Relaxed point defects in CuLaS2 (R-3m)

Each is one defect in a periodic cell, named by the atoms that it adds and removes. Nearby atoms may have rearranged, and its site needn't be the most stable one. Unless it was free, the lattice is the bulk crystal's, which may come from another functional.

One S vacancy (Cu12La12S23, charge +2), loosely relaxed in r2SCAN+rVV10:
47
Lattice="-8.7866 2.5365 -6.9881 -2.1966 -8.8776 -6.9881 -10.9832 1.2682 6.9881" pbc="T T T"
La -10.924 -3.545 -10.201
S -13.112 -5.134 -9.274
S -17.468 -5.093 -9.121
S -8.835 -5.14 -9.076
S -11.105 -1.109 -8.932
Cu -13.054 -5.133 -7.168
Cu -17.582 -5.095 -7.003
Cu -8.895 -5.075 -6.962
Cu -15.367 -1.379 -7.05
Cu -6.617 -1.327 -6.853
Cu -11.018 -1.259 -6.838
S -13.068 -5.162 -5.07
S -4.226 -5.157 -4.944
S -17.717 -5.136 -4.885
S -8.791 -4.994 -4.858
S -15.498 -1.285 -4.946
S -13.131 2.307 -4.859
S -10.843 -1.256 -4.742
S -6.736 -1.241 -4.743
La -15.326 -6.434 -3.781
La -13.211 -2.589 -3.833
La -6.562 -6.437 -3.721
La -4.435 -2.58 -3.649
La -10.936 -6.412 -3.499
La -17.585 -2.592 -3.481
La -15.44 1.213 -3.453
La -8.804 -2.632 -3.217
La -6.376 1.107 -3.161
La -11.22 1.054 -3.127
S -15.211 -3.974 -2.186
S -6.495 -3.979 -2.167
S -13.385 -0.283 -2.063
S -4.174 -0.119 -2.091
S -13.219 -7.343 -1.996
S -11.275 -3.902 -1.99
S -17.561 -0.118 -1.979
S -8.787 0.035 -2.024
Cu -13.228 -5.09 -1.624
Cu -15.053 -3.895 -0.066
Cu -13.196 -0.251 0.026
Cu -4.325 -0.199 0.016
Cu -11.3 -3.819 0.142
Cu -8.821 0.058 0.084
S -13.062 -0.188 2.119
S -10.98 -3.706 2.249
S -8.855 -0.085 2.187
La -10.96 -1.156 3.839

One S vacancy (Cu12La12S23, charge -2), loosely relaxed in r2SCAN+rVV10:
47
Lattice="-8.7866 2.5365 -6.9881 -2.1966 -8.8776 -6.9881 -10.9832 1.2682 6.9881" pbc="T T T"
Cu -10.993 -5.48 -12.934
La -10.969 -3.65 -10.836
S -13.103 -5.09 -9.213
S -8.923 -5.118 -9.181
S -17.541 -5.086 -9.148
S -10.987 -1.216 -9.111
Cu -13.157 -5.052 -7.076
Cu -8.87 -5.055 -7.054
Cu -17.527 -5.03 -7.035
Cu -10.994 -1.287 -6.988
Cu -6.614 -1.254 -6.981
Cu -15.349 -1.325 -6.888
S -4.532 -4.953 -5.039
S -17.49 -5.005 -4.923
S -13.191 -4.99 -4.935
S -8.818 -5.015 -4.924
S -11.045 -1.357 -4.862
S -6.727 -1.315 -4.876
S -15.299 -1.371 -4.769
La -10.92 1.355 -3.809
La -6.642 1.367 -3.796
La -6.544 -6.285 -3.557
La -15.326 1.253 -3.558
La -11.033 -6.343 -3.47
La -4.439 -2.553 -3.528
La -15.326 -6.343 -3.412
La -17.58 -2.555 -3.354
La -8.897 -2.58 -3.336
La -13.183 -2.62 -3.177
S -13.042 0.122 -2.165
S -8.807 0.136 -2.24
S -4.535 0.078 -2.241
S -17.53 0.068 -2.101
S -6.612 -3.809 -2.018
S -15.379 -3.921 -1.859
S -10.986 -3.938 -1.859
Cu -13.151 0.087 -0.054
Cu -8.741 0.111 -0.122
Cu -4.429 0.085 -0.133
Cu -14.357 -4.614 0.147
Cu -11.962 -4.625 0.192
S -10.757 -3.777 1.998
S -8.709 0.015 1.994
S -4.414 0.064 1.976
S -13.226 0.008 2.054
La -10.97 -1.265 3.404
S -10.967 1.208 4.828

One La vacancy (Cu12La11S24, charge -3), relaxed in r2SCAN+rVV10:
47
Lattice="-8.7866 2.5365 -6.9881 -2.1966 -8.8776 -6.9881 -10.9832 1.2682 6.9881" pbc="T T T"
S -11.011 -6.37 -11.82
La -10.982 -3.809 -10.485
S -13.171 -5.072 -9.128
S -8.752 -5.057 -9.149
S -11.002 -1.291 -9.106
S -17.422 -5.138 -9.023
Cu -8.491 -4.915 -7.071
Cu -13.49 -5.005 -7.046
Cu -4.422 -5.039 -6.977
Cu -6.562 -1.357 -6.976
Cu -15.369 -1.266 -6.985
Cu -11.007 -1.184 -7.007
Cu -17.249 -5.139 -6.931
Cu -9.081 2.372 -6.911
S -13.326 -5.022 -4.955
S -8.583 -4.965 -4.981
S -17.583 -5.081 -4.853
S -4.362 -5.076 -4.877
S -15.325 -1.242 -4.878
S -10.972 -1.229 -4.907
S -6.574 -1.248 -4.878
La -17.537 -2.517 -3.582
La -6.684 -6.355 -3.505
La -15.287 -6.34 -3.493
La -13.119 -2.643 -3.513
La -8.83 -2.623 -3.502
La -4.4 -2.538 -3.502
La -6.581 1.261 -3.49
La -15.429 1.359 -3.488
La -11.019 1.236 -3.418
S -15.41 -3.787 -2.09
S -6.572 -3.804 -2.098
S -17.581 -0.05 -2.089
S -13.228 -0.045 -2.121
S -8.77 -0.011 -2.133
S -4.418 -0.009 -2.112
S -10.964 -3.638 -2.042
Cu -8.849 -0.354 -0.056
Cu -10.913 -3.44 0.049
Cu -13.196 -0.017 -0.014
Cu -4.355 -0.039 -0.011
S -8.8 -0.175 2.036
S -10.999 -3.8 2.124
S -13.2 -0.015 2.088
S -4.356 -0.025 2.089
La -10.939 -1.193 3.49
S -11.184 1.146 4.977

One Cu vacancy (Cu11La12S24, charge -1), loosely relaxed in r2SCAN+rVV10:
47
Lattice="-8.7866 2.5365 -6.9881 -2.1966 -8.8776 -6.9881 -10.9832 1.2682 6.9881" pbc="T T T"
S -10.972 -6.335 -11.881
La -10.97 -3.863 -10.554
S -17.58 -5.065 -9.094
S -8.759 -5.059 -9.104
S -13.205 -5.047 -9.097
S -10.99 -1.31 -9.097
Cu -17.557 -5.074 -6.987
Cu -8.765 -5.063 -6.999
Cu -13.207 -5.021 -6.991
Cu -4.415 -5.045 -6.986
Cu -15.375 -1.269 -6.988
Cu -10.993 -1.273 -6.991
S -17.529 -5.086 -4.882
S -8.828 -5.097 -4.895
S -4.4 -5.056 -4.88
S -13.19 -5.036 -4.885
S -10.988 -1.26 -4.885
S -6.577 -1.285 -4.884
S -15.338 -1.249 -4.882
La -6.632 1.307 -3.569
La -11.058 -6.385 -3.451
La -6.61 -6.343 -3.53
La -8.798 -2.553 -3.53
La -17.57 -2.535 -3.543
La -13.166 -2.523 -3.457
La -15.355 1.272 -3.46
La -10.903 1.311 -3.546
La -15.335 -6.378 -3.423
La -4.396 -2.539 -3.448
S -15.388 -3.79 -2.105
S -10.977 -3.816 -2.106
S -6.625 -3.825 -2.106
S -17.563 -0.016 -2.11
S -13.135 0.024 -2.096
S -8.775 -0.037 -2.108
S -4.435 0.013 -2.109
Cu -10.97 -3.799 0
Cu -17.549 -0.028 -0.003
Cu -13.198 -0.009 0.008
Cu -8.761 -0.049 -0.003
Cu -4.406 0.001 -0.003
S -10.973 -3.763 2.105
S -13.205 -0.014 2.113
S -8.759 -0.028 2.103
S -4.385 -0.007 2.103
La -10.992 -1.214 3.561
S -10.992 1.263 4.879

One interstitial S atom (Cu12La12S25, charge -2), loosely relaxed in r2SCAN+rVV10:
49
Lattice="-8.7866 2.5365 -6.9881 -2.1966 -8.8776 -6.9881 -10.9832 1.2682 6.9881" pbc="T T T"
S -10.917 -6.309 -11.688
La -10.969 -3.814 -10.164
S -17.387 -5.082 -9.066
S -13.367 -5.03 -9.061
S -8.699 -5.016 -8.927
Cu -11.077 -1.136 -7.071
Cu -4.844 -4.839 -6.976
Cu -6.597 -1.752 -6.976
Cu -17.478 -5.099 -6.941
Cu -13.262 -5.107 -6.942
Cu -8.341 -4.821 -6.814
Cu -8.852 2.492 -6.813
S -6.558 -3.777 -5.971
S -3.964 -5.366 -4.994
S -15.365 -1.26 -4.981
S -10.988 -1.211 -4.963
S -6.626 -0.747 -4.983
S -9.216 -5.325 -4.86
S -13.126 -5.176 -4.821
S -17.613 -5.044 -4.818
La -4.537 -2.622 -4.043
La -6.571 -6.177 -3.934
La -8.64 -2.603 -3.937
La -13.152 -2.575 -3.569
La -15.394 1.316 -3.57
La -15.416 -6.347 -3.473
La -17.515 -2.509 -3.381
La -10.946 1.288 -3.422
La -6.59 1.288 -3.163
La -11.018 -6.362 -3.06
S -6.564 -3.788 -2.255
S -2.377 -3.654 -2.191
S -4.348 -0.235 -2.191
S -13.23 -0.027 -2.181
S -15.281 -3.828 -2.075
S -10.896 -3.644 -2.08
S -8.842 -0.185 -2.07
S -17.542 0.094 -2.077
Cu -6.561 -3.788 -0.123
Cu -4.315 -0.154 -0.083
Cu -13.139 0.027 -0.079
Cu -10.944 -3.724 0.046
Cu -8.852 -0.06 0.049
S -13.115 0.039 2.022
S -4.342 -0.034 2.024
S -10.969 -3.853 2.17
S -8.85 0.098 2.169
La -11.009 -1.297 3.519
S -11.138 1.179 5.048

One interstitial La atom (Cu12La13S24, charge +3), loosely relaxed in r2SCAN+rVV10:
49
Lattice="-8.7866 2.5365 -6.9881 -2.1966 -8.8776 -6.9881 -10.9832 1.2682 6.9881" pbc="T T T"
S -11.062 -6.39 -11.858
La -10.984 -3.829 -10.532
S -8.77 -5.057 -9.167
S -17.551 -5.099 -9.13
S -13.181 -4.989 -9.087
S -10.871 -1.364 -9.017
Cu -8.792 -5.076 -7.052
Cu -17.517 -5.073 -7.021
Cu -13.222 -5.073 -6.981
Cu -8.88 2.476 -6.98
Cu -4.408 -5.612 -6.93
Cu -15.432 -1.292 -6.947
Cu -10.893 -1.27 -6.918
Cu -7.043 -1.004 -6.913
S -17.532 -5.137 -4.913
S -13.212 -5.138 -4.873
S -8.791 -5.082 -4.939
S -4.375 -4.819 -4.948
S -6.351 -1.378 -4.931
S -15.362 -1.262 -4.848
S -10.953 -1.168 -4.821
La -17.622 -2.569 -3.681
La -13.121 -2.576 -3.64
La -15.38 1.33 -3.642
La -15.377 -6.334 -3.454
La -10.974 -6.34 -3.474
La -6.601 -6.332 -3.534
La -8.789 -2.557 -3.545
La -6.61 1.288 -3.53
La -10.956 1.281 -3.289
La -4.388 -2.54 -2.956
S -6.702 -3.865 -2.057
S -10.986 -3.782 -2.142
S -8.715 -0.051 -2.105
S -15.393 -3.656 -1.962
S -17.452 -0.091 -1.95
S -4.416 0.141 -2.028
S -13.34 -0.098 -1.897
Cu -10.938 -3.772 -0.033
La -15.381 -1.278 -0.026
Cu -8.816 -0.047 0
Cu -4.342 0.086 0.072
Cu -12.718 0.259 0.115
S -11.011 -3.742 2.075
S -13.336 -0.095 2.123
S -8.859 -0.002 2.108
S -4.288 -0.021 2.169
La -10.977 -1.276 3.534
S -11.013 1.247 4.889

One interstitial Cu atom (Cu13La12S24, charge +1), relaxed in r2SCAN+rVV10:
49
Lattice="-8.7866 2.5365 -6.9881 -2.1966 -8.8776 -6.9881 -10.9832 1.2682 6.9881" pbc="T T T"
S -10.989 -6.341 -11.984
La -10.991 -3.797 -10.634
S -8.846 -5.109 -9.197
S -13.086 -5.092 -9.141
S -17.712 -5.008 -9.149
S -10.904 -1.379 -9.065
Cu -8.46 -4.89 -7.117
Cu -17.615 -5.024 -7.047
Cu -13.194 -5.009 -7.037
Cu -4.731 -4.875 -7.003
Cu -6.592 -1.652 -7.002
Cu -10.965 -1.357 -6.955
Cu -15.371 -1.278 -6.888
Cu -6.558 -3.783 -5.429
S -8.52 -4.92 -4.989
S -17.538 -5.103 -4.947
S -13.231 -4.986 -4.931
S -4.588 -4.907 -4.883
S -6.543 -1.515 -4.882
S -10.973 -1.328 -4.845
S -15.327 -1.244 -4.794
La -10.973 -6.339 -3.792
La -17.588 -2.555 -3.566
La -10.989 1.257 -3.579
La -6.587 1.26 -3.649
La -15.362 -6.346 -3.515
La -13.183 -2.528 -3.394
La -15.372 1.26 -3.395
La -6.585 -6.395 -3.317
La -8.828 -2.504 -3.314
La -4.352 -2.518 -3.181
S -10.996 -3.96 -2.164
S -8.75 0.09 -2.154
S -15.439 -3.825 -2.097
S -17.624 -0.05 -2.099
S -4.449 0.119 -2.081
S -6.633 -3.832 -1.994
S -13.128 0.029 -2.042
Cu -13.103 -7.552 -0.115
Cu -10.967 -3.867 -0.062
Cu -8.737 -0.031 -0.049
Cu -4.459 0.05 0.029
Cu -13.191 -0.011 0.069
S -10.988 -3.764 2.039
S -8.737 -0.088 2.056
S -4.434 0.03 2.14
S -13.265 -0.049 2.18
La -10.982 -1.251 3.471
S -10.875 1.333 4.762

S in place of one Cu atom (Cu11La12S25, charge +1), loosely relaxed in r2SCAN+rVV10:
48
Lattice="-8.7866 2.5365 -6.9881 -2.1966 -8.8776 -6.9881 -10.9832 1.2682 6.9881" pbc="T T T"
S -10.933 -6.45 -12.184
La -10.98 -3.749 -10.602
S -11.016 -1.267 -9.22
S -13.051 -5.144 -9.122
S -8.901 -5.02 -9.064
S -17.586 -5.097 -8.991
Cu -10.965 -1.261 -7.106
Cu -13.069 -5.267 -6.994
Cu -4.397 -5.075 -6.994
Cu -7.034 -0.535 -6.986
Cu -17.642 -5.137 -6.878
Cu -8.851 -5.082 -6.948
S -10.965 -1.265 -4.994
S -13.179 -5.203 -4.869
S -4.463 -5.105 -4.891
S -15.464 -1.247 -4.881
S -6.631 -1.128 -4.935
S -17.602 -5.07 -4.762
S -8.725 -5.099 -4.836
La -13.189 -2.545 -3.651
La -4.411 -2.502 -3.652
La -11.068 1.223 -3.559
La -8.785 -2.507 -3.538
La -15.405 1.279 -3.467
La -15.43 -6.311 -3.423
La -10.912 -6.296 -3.436
La -17.595 -2.507 -3.375
La -6.577 -6.334 -3.319
La -6.577 1.255 -3.302
S -11.016 -3.726 -2.156
S -15.328 -3.77 -2.111
S -6.561 -3.703 -2.119
S -13.191 -0.06 -2.145
S -4.379 -0.072 -2.065
S -8.885 0.025 -2.106
S -17.633 0.072 -2.033
Cu -10.956 -3.729 -0.048
Cu -6.637 -3.709 -0.005
Cu -13.116 0.037 -0.031
Cu -4.45 0.004 0.041
Cu -8.858 0.095 0.007
S -18.99 2.81 0
S -10.926 -3.816 2.06
S -13.133 0.099 2.085
S -8.789 0.078 2.12
S -4.446 0.076 2.15
La -10.98 -1.294 3.406
S -10.924 1.209 5.201

La in place of one Cu atom (Cu11La13S24, charge +2), loosely relaxed in r2SCAN+rVV10:
48
Lattice="-8.7866 2.5365 -6.9881 -2.1966 -8.8776 -6.9881 -10.9832 1.2682 6.9881" pbc="T T T"
S -10.741 -6.446 -11.939
La -11.028 -3.789 -10.68
S -10.972 -1.251 -9.27
S -13.093 -5.119 -9.133
S -8.894 -4.862 -9.019
S -17.888 -5.111 -8.857
Cu -11.024 -1.285 -7.153
Cu -13.219 -5.126 -7.024
Cu -8.754 -4.999 -6.926
Cu -4.572 -4.998 -6.943
Cu -6.596 -1.66 -6.941
Cu -17.365 -4.889 -6.808
S -11.028 -1.263 -5.039
S -13.358 -5.062 -4.915
S -6.618 -0.972 -4.932
S -8.683 -5.141 -4.829
S -4.597 -5.084 -4.833
S -15.452 -1.248 -4.848
S -17.735 -5.119 -4.738
La -11.066 -6.293 -3.734
La -10.983 1.309 -3.71
La -8.84 -2.525 -3.628
La -13.191 -2.497 -3.526
La -4.44 -2.51 -3.537
La -15.349 1.26 -3.5
La -17.63 -2.483 -3.432
La -15.396 -6.328 -3.295
La -6.633 -6.308 -3.176
La -6.663 1.332 -2.96
S -11.001 -3.834 -2.234
S -13.114 0.048 -2.162
S -15.412 -3.714 -2.062
S -6.664 -3.652 -2.08
S -8.989 -0.061 -2.137
S -4.385 -0.074 -1.981
S -17.72 0.211 -1.99
Cu -10.952 -3.786 -0.124
La -17.971 2.682 -0.083
Cu -6.688 -3.681 0.032
Cu -8.832 -0.069 -0.045
Cu -13.17 0.098 -0.05
Cu -4.513 0.063 0.114
S -10.943 -3.837 1.985
S -8.712 -0.023 2.051
S -13.299 0.163 2.058
S -4.484 0.178 2.215
La -11.079 -1.231 3.18
S -10.867 1.163 4.91

Cu in place of one La atom (Cu13La11S24, charge -2), loosely relaxed in r2SCAN+rVV10:
48
Lattice="-8.7866 2.5365 -6.9881 -2.1966 -8.8776 -6.9881 -10.9832 1.2682 6.9881" pbc="T T T"
S -10.977 -6.379 -11.877
La -11.018 -3.825 -10.501
S -8.788 -5.072 -9.168
S -13.246 -5.064 -9.142
S -17.756 -5.009 -9.13
S -11.021 -1.313 -9.081
Cu -8.569 -4.932 -7.086
Cu -17.65 -5.096 -7.021
Cu -4.462 -5.062 -6.962
Cu -13.403 -4.966 -7.046
Cu -6.577 -1.362 -6.957
Cu -10.991 -1.275 -6.978
Cu -15.324 -1.304 -6.94
S -13.287 -4.989 -4.952
S -8.613 -4.915 -4.994
S -17.53 -5.133 -4.909
S -4.424 -5.076 -4.859
S -6.576 -1.255 -4.854
S -10.975 -1.244 -4.876
S -15.323 -1.257 -4.835
La -17.543 -2.57 -3.569
La -15.239 -6.343 -3.519
La -6.743 -6.327 -3.509
La -13.113 -2.635 -3.453
La -8.828 -2.6 -3.454
La -4.417 -2.548 -3.476
La -11.006 1.256 -3.469
La -6.55 1.25 -3.484
La -15.403 1.28 -3.434
S -15.407 -3.829 -2.081
S -6.579 -3.818 -2.056
S -17.575 -0.103 -2.073
S -13.186 -0.004 -2.08
S -4.339 -0.001 -2.099
S -8.77 0.051 -2.099
S -10.959 -3.684 -2.037
Cu -13.142 -0.037 0.027
Cu -8.814 0.022 0.01
Cu -4.405 0.007 0.007
Cu -19.712 3.714 -0.009
Cu -10.941 -3.59 0.055
S -10.997 -3.838 2.141
S -8.8 -0.19 2.106
S -13.165 -0.052 2.135
S -4.422 -0.018 2.115
La -10.963 -1.294 3.543
Cu -8.819 1.183 3.95
S -10.862 1.265 4.871
